Computed properties of LiAgTeBr6 (R3)

LiAgTeBr6 was built from Ag2TeCl6 (R-3; itself a constructed crystal) by replacing Cl by Br, then replacing 50% of the Ag by Li in an ordered pattern.

Method
We optimised the atoms and lattice with plane-wave HSE06+D3 in VASP, keeping the symmetry. For comparison we relaxed it with r2SCAN+D3(BJ) (our DFT code) and the machine-learned potential PET-MAD-S 1.6+D3(BJ).

Computing times, on virtual CPUs of a shared AMD EPYC server
Method | k-points | One run
HSE06+D3 (VASP) | 2×2×2 | not given
r2SCAN+D3(BJ) (our DFT code) | 4×4×4 | 54 s on 1 CPU
r2SCAN+rVV10 (our DFT code) | 4×4×4 | 26 s on 1 CPU
TASK (VASP) | 4×4×4 | not given
r2SCANh (VASP) | 2×2×2 | not given
HSE06+BSE (VASP) | 5×5×5 | not given
PET-MAD-S 1.6+D3(BJ) | n/a | under 1 s on 1 CPU
One run is the wall time to compute the 9-atom cell from scratch, at fixed geometry with those k-points, plus any analysis of its bands, orbitals and charges, which differs between methods. Semilocal runs correct the energies, forces and stresses of HSE06+D3 (VASP) for a coarse k-mesh, and a single run's time leaves them out. The time of a method with +BSE in its name includes its semilocal bands and screening, but not the run whose gap it borrows.

Spin-orbit coupling is left out of the properties listed below, though the crystal holds Te. The formation energy's elemental references include the Br2 molecule. HSE06+D3 (VASP): In tests on layered crystals, this functional mostly had a layer's own lattice within 1%, but put the layers 2 to 3% too far apart. The HSE06+D3 k-mesh is coarse, which can put its gap about 0.1 eV off.

Structure
The crystal is trigonal (R3). Its primitive cell in extended XYZ format, in Å:
9
Lattice="3.4622 1.9989 6.415 -3.4622 1.9989 6.415 0 -3.9978 6.415" pbc="T T T"
Br -1.247 -1.875 11.285
Br 1.248 2.059 7.979
Br -1.001 2.017 11.285
Br 1.159 -2.111 7.979
Br 2.247 -0.142 11.285
Br -2.407 0.052 7.979
Li 0 0 12.855
Ag 0 0 6.309
Te 0 0 0.024

Properties
Method | Band gap (eV) | Formation energy (eV/atom) | Volume per atom (Å³) | Bulk modulus (GPa)
HSE06+D3 | 3.22 | n/a | 29.60 | n/a
r2SCAN+D3(BJ) | 2.33 | −0.898 | 28.44 | n/a
PET-MAD-S 1.6+D3(BJ) | n/a | −0.915 | 28.40 | 16

In HSE06+D3 the conduction edge is mainly Te p and Br p. Local-orbital LDA in the program SIESTA disagrees on the volume per atom, giving 25.05 Å³. Excitons were added by the Bethe-Salpeter equation (HSE06+BSE, in VASP), on r2SCAN bands moved rigidly to the gap of HSE06+D3. In tests, such excitons' binding energies lay 10 to 90% above those of published calculations. The ions are held still. In a polar crystal their screening weakens the real binding, at times severalfold if it is well under 1 eV. HSE06's gap is often 1 to 3 eV too narrow in a wide-gap crystal, and about 1 eV in a thin film, which puts the excitons too low by as much, and an index up to 15% too high. In HSE06+BSE, the lowest direct exciton's binding energy is 0.87 eV and the lowest bright exciton's energy is 2.38 eV. The binding energy counts from the smallest direct gap, and that exciton is bright.

Stability
At 0 K, HSE06+D3 finds no imaginary vibration at the zone centre. Its HSE06+D3 energy of mixing from Ag2TeBr6 and Li2TeBr6 in the R-3 structure is +4 meV/atom.